Relaxed crystal structures

Mg9AgSi5 (I-4), relaxed in r2SCAN:
{"group": "I-4", "cell": {"a": 9.971, "c": 6.316}, "sites": [["Ag", "2a", 0, 0, 0], ["Mg", "2b", 0, 0, 0.5], ["Mg", "8g", 0.2922, 0.903, -0.0008], ["Mg", "8g", 0.3011, 0.9013, 0.4973], ["Si", "8g", 0.2004, 0.1013, 0.2542], ["Si", "2c", 0, 0.5, 0.25]]}

Sr4Al4Si4H3 (P3m1), relaxed in r2SCAN:
{"group": "P3m1", "cell": {"a": 8.451, "c": 4.927}, "sites": [["Sr", "3d", 0.1673, 0.8327, 0], ["Sr", "1c", "2/3", "1/3", 0.0011], ["Al", "1a", 0, 0, 0.5245], ["Al", "3d", 0.4999, 0.5001, 0.5412], ["Si", "3d", 0.8335, 0.1665, 0.4561], ["Si", "1b", "1/3", "2/3", 0.4477], ["H", "3d", 0.4997, 0.5003, 0.8944]]}

Sr4Al4Si4H3 (P3m1), relaxed in r2SCAN:
{"group": "P3m1", "cell": {"a": 4.223, "c": 19.696}, "sites": [["Sr", "1a", 0, 0, 0], ["Sr", "1a", 0, 0, 0.2469], ["Sr", "1a", 0, 0, 0.4977], ["Sr", "1a", 0, 0, 0.7489], ["Al", "1c", "2/3", "1/3", 0.1307], ["Al", "1c", "2/3", "1/3", 0.3826], ["Al", "1c", "2/3", "1/3", 0.6341], ["Al", "1c", "2/3", "1/3", 0.8803], ["Si", "1b", "1/3", "2/3", 0.1089], ["Si", "1b", "1/3", "2/3", 0.3599], ["Si", "1b", "1/3", "2/3", 0.6116], ["Si", "1b", "1/3", "2/3", 0.8704], ["H", "1c", "2/3", "1/3", 0.2191], ["H", "1c", "2/3", "1/3", 0.4712], ["H", "1c", "2/3", "1/3", 0.7231]]}

Ca4Al4Si4H3 (P3m1), relaxed in r2SCAN:
{"group": "P3m1", "cell": {"a": 8.285, "c": 4.652}, "sites": [["Ca", "3d", 0.1685, 0.8315, 0], ["Ca", "1c", "2/3", "1/3", 0.0002], ["Al", "1a", 0, 0, 0.5287], ["Al", "3d", 0.5002, 0.4998, 0.5408], ["Si", "3d", 0.8337, 0.1663, 0.443], ["Si", "1b", "1/3", "2/3", 0.4392], ["H", "3d", 0.5001, 0.4999, 0.9151]]}

Ca4Al4Si4H3 (P3m1), relaxed in PBEsol:
{"group": "P3m1", "cell": {"a": 8.317, "c": 4.387}, "sites": [["Ca", "3d", 0.1694, 0.8306, 0], ["Ca", "1c", "2/3", "1/3", 0.007], ["Al", "1a", 0, 0, 0.5093], ["Al", "3d", 0.5004, 0.4996, 0.5367], ["Si", "3d", 0.8342, 0.1658, 0.4606], ["Si", "1b", "1/3", "2/3", 0.4533], ["H", "3d", 0.5005, 0.4995, 0.9462]]}

Ca4Al4Si4H3 (P3m1), relaxed in r2SCAN:
{"group": "P3m1", "cell": {"a": 4.14, "c": 18.618}, "sites": [["Ca", "1a", 0, 0, 0], ["Ca", "1a", 0, 0, 0.2458], ["Ca", "1a", 0, 0, 0.4975], ["Ca", "1a", 0, 0, 0.7495], ["Al", "1c", "2/3", "1/3", 0.1298], ["Al", "1c", "2/3", "1/3", 0.3824], ["Al", "1c", "2/3", "1/3", 0.6346], ["Al", "1c", "2/3", "1/3", 0.8827], ["Si", "1b", "1/3", "2/3", 0.1051], ["Si", "1b", "1/3", "2/3", 0.3563], ["Si", "1b", "1/3", "2/3", 0.6089], ["Si", "1b", "1/3", "2/3", 0.8676], ["H", "1c", "2/3", "1/3", 0.2234], ["H", "1c", "2/3", "1/3", 0.476], ["H", "1c", "2/3", "1/3", 0.7285]]}

NaCa4Be5Si5 (P-6m2), relaxed in PBEsol:
{"group": "P-6m2", "cell": {"a": 3.902, "c": 21.14}, "sites": [["Na", "1a", 0, 0, 0], ["Ca", "2g", 0, 0, 0.2025], ["Ca", "2g", 0, 0, 0.401], ["Be", "2h", "1/3", "2/3", 0.1041], ["Si", "2i", "2/3", "1/3", 0.1066], ["Be", "2i", "2/3", "1/3", 0.3013], ["Si", "2h", "1/3", "2/3", 0.3031], ["Be", "1d", "1/3", "2/3", 0.5], ["Si", "1f", "2/3", "1/3", 0.5]]}

Ba4Al4Si4H3 (P3m1), relaxed in r2SCAN:
{"group": "P3m1", "cell": {"a": 8.631, "c": 5.238}, "sites": [["Ba", "3d", 0.1663, 0.8337, 0], ["Ba", "1c", "2/3", "1/3", 0.003], ["Al", "1a", 0, 0, 0.5166], ["Al", "3d", 0.4995, 0.5005, 0.5396], ["Si", "3d", 0.8337, 0.1663, 0.4692], ["Si", "1b", "1/3", "2/3", 0.4541], ["H", "3d", 0.4993, 0.5007, 0.8697]]}

Li3Ga5Si2 (P-4m2), relaxed in r2SCAN:
{"group": "P-4m2", "cell": {"a": 4.017, "c": 10.317}, "sites": [["Ga", "1a", 0, 0, 0], ["Li", "1b", 0.5, 0.5, 0], ["Si", "2g", 0, 0.5, 0.1472], ["Ga", "2f", 0.5, 0.5, 0.2907], ["Li", "2e", 0, 0, 0.3073], ["Ga", "2g", 0, 0.5, 0.5227]]}

Ca7Al5Si5H3 (P-6m2), relaxed in r2SCAN:
{"group": "P-6m2", "cell": {"a": 4.157, "c": 27.987}, "sites": [["Ca", "1c", "1/3", "2/3", 0], ["H", "1a", 0, 0, 0], ["Ca", "2g", 0, 0, 0.104], ["H", "2h", "1/3", "2/3", 0.0792], ["Al", "2h", "1/3", "2/3", 0.1933], ["Si", "2i", "2/3", "1/3", 0.1781], ["Ca", "2g", 0, 0, 0.2638], ["Al", "2h", "1/3", "2/3", 0.3373], ["Si", "2i", "2/3", "1/3", 0.3453], ["Ca", "2g", 0, 0, 0.4205], ["Al", "1d", "1/3", "2/3", 0.5], ["Si", "1f", "2/3", "1/3", 0.5]]}

Ca5Al5Si3H2 (R3m), relaxed in r2SCAN:
{"group": "R3m", "cell": {"a": 4.224, "c": 61.971}, "sites": [["Ca", "3a", 0, 0, 0], ["Ca", "3a", 0, 0, 0.0732], ["Ca", "3a", 0, 0, 0.1434], ["Ca", "3a", 0, 0, 0.214], ["Ca", "3a", 0, 0, 0.285], ["H", "3a", 0, 0, 0.9631], ["H", "3a", 0, 0, 0.3217], ["Al", "3a", 0, 0, 0.3737], ["Si", "3a", 0, 0, 0.7004], ["Al", "3a", 0, 0, 0.4389], ["Al", "3a", 0, 0, 0.7764], ["Al", "3a", 0, 0, 0.8493], ["Si", "3a", 0, 0, 0.5107], ["Al", "3a", 0, 0, 0.9109], ["Si", "3a", 0, 0, 0.5852]]}

Sr5Ga5Si3H2 (R3m), relaxed in r2SCAN:
{"group": "R3m", "cell": {"a": 4.197, "c": 67.713}, "sites": [["Sr", "3a", 0, 0, 0], ["Sr", "3a", 0, 0, 0.072], ["Sr", "3a", 0, 0, 0.1418], ["Sr", "3a", 0, 0, 0.2127], ["Sr", "3a", 0, 0, 0.2839], ["H", "3a", 0, 0, 0.9629], ["H", "3a", 0, 0, 0.3207], ["Ga", "3a", 0, 0, 0.3729], ["Si", "3a", 0, 0, 0.7002], ["Ga", "3a", 0, 0, 0.44], ["Ga", "3a", 0, 0, 0.774], ["Ga", "3a", 0, 0, 0.8454], ["Si", "3a", 0, 0, 0.5097], ["Ga", "3a", 0, 0, 0.911], ["Si", "3a", 0, 0, 0.5836]]}

Sr4Al4Si4H3 (P3m1), relaxed in PBEsol:
{"group": "P3m1", "cell": {"a": 4.215, "c": 18.974}, "sites": [["Sr", "1a", 0, 0, 0], ["Sr", "1a", 0, 0, 0.2472], ["Sr", "1a", 0, 0, 0.4973], ["Sr", "1a", 0, 0, 0.7476], ["Al", "1c", "2/3", "1/3", 0.1304], ["Al", "1c", "2/3", "1/3", 0.3818], ["Al", "1c", "2/3", "1/3", 0.6327], ["Al", "1c", "2/3", "1/3", 0.8769], ["Si", "1b", "1/3", "2/3", 0.1095], ["Si", "1b", "1/3", "2/3", 0.3606], ["Si", "1b", "1/3", "2/3", 0.6123], ["Si", "1b", "1/3", "2/3", 0.8721], ["H", "1c", "2/3", "1/3", 0.2233], ["H", "1c", "2/3", "1/3", 0.4752], ["H", "1c", "2/3", "1/3", 0.7273]]}

Sr5Al5Si3H2 (R3m), relaxed in PBEsol:
{"group": "R3m", "cell": {"a": 4.272, "c": 66.252}, "sites": [["Sr", "3a", 0, 0, 0], ["Sr", "3a", 0, 0, 0.072], ["Sr", "3a", 0, 0, 0.1437], ["Sr", "3a", 0, 0, 0.214], ["Sr", "3a", 0, 0, 0.2849], ["H", "3a", 0, 0, 0.9625], ["H", "3a", 0, 0, 0.3221], ["Al", "3a", 0, 0, 0.3714], ["Si", "3a", 0, 0, 0.7015], ["Al", "3a", 0, 0, 0.4401], ["Al", "3a", 0, 0, 0.7754], ["Al", "3a", 0, 0, 0.8468], ["Si", "3a", 0, 0, 0.5119], ["Al", "3a", 0, 0, 0.9134], ["Si", "3a", 0, 0, 0.5836]]}

Ca5Ga5Si3H2 (R3m), relaxed in r2SCAN:
{"group": "R3m", "cell": {"a": 4.119, "c": 62.393}, "sites": [["Ca", "3a", 0, 0, 0], ["Ca", "3a", 0, 0, 0.0731], ["Ca", "3a", 0, 0, 0.1421], ["Ca", "3a", 0, 0, 0.2136], ["Ca", "3a", 0, 0, 0.285], ["H", "3a", 0, 0, 0.9631], ["H", "3a", 0, 0, 0.3215], ["Ga", "3a", 0, 0, 0.3748], ["Si", "3a", 0, 0, 0.7], ["Ga", "3a", 0, 0, 0.4392], ["Ga", "3a", 0, 0, 0.7756], ["Ga", "3a", 0, 0, 0.8497], ["Si", "3a", 0, 0, 0.509], ["Ga", "3a", 0, 0, 0.9097], ["Si", "3a", 0, 0, 0.5851]]}

Sr5Ga5Si3H2 (R3m), relaxed in PBEsol:
{"group": "R3m", "cell": {"a": 4.176, "c": 66.391}, "sites": [["Sr", "3a", 0, 0, 0], ["Sr", "3a", 0, 0, 0.0719], ["Sr", "3a", 0, 0, 0.1422], ["Sr", "3a", 0, 0, 0.2128], ["Sr", "3a", 0, 0, 0.2842], ["H", "3a", 0, 0, 0.9627], ["H", "3a", 0, 0, 0.3213], ["Ga", "3a", 0, 0, 0.3729], ["Si", "3a", 0, 0, 0.7006], ["Ga", "3a", 0, 0, 0.44], ["Ga", "3a", 0, 0, 0.7742], ["Ga", "3a", 0, 0, 0.8461], ["Si", "3a", 0, 0, 0.5097], ["Ga", "3a", 0, 0, 0.9113], ["Si", "3a", 0, 0, 0.5835]]}
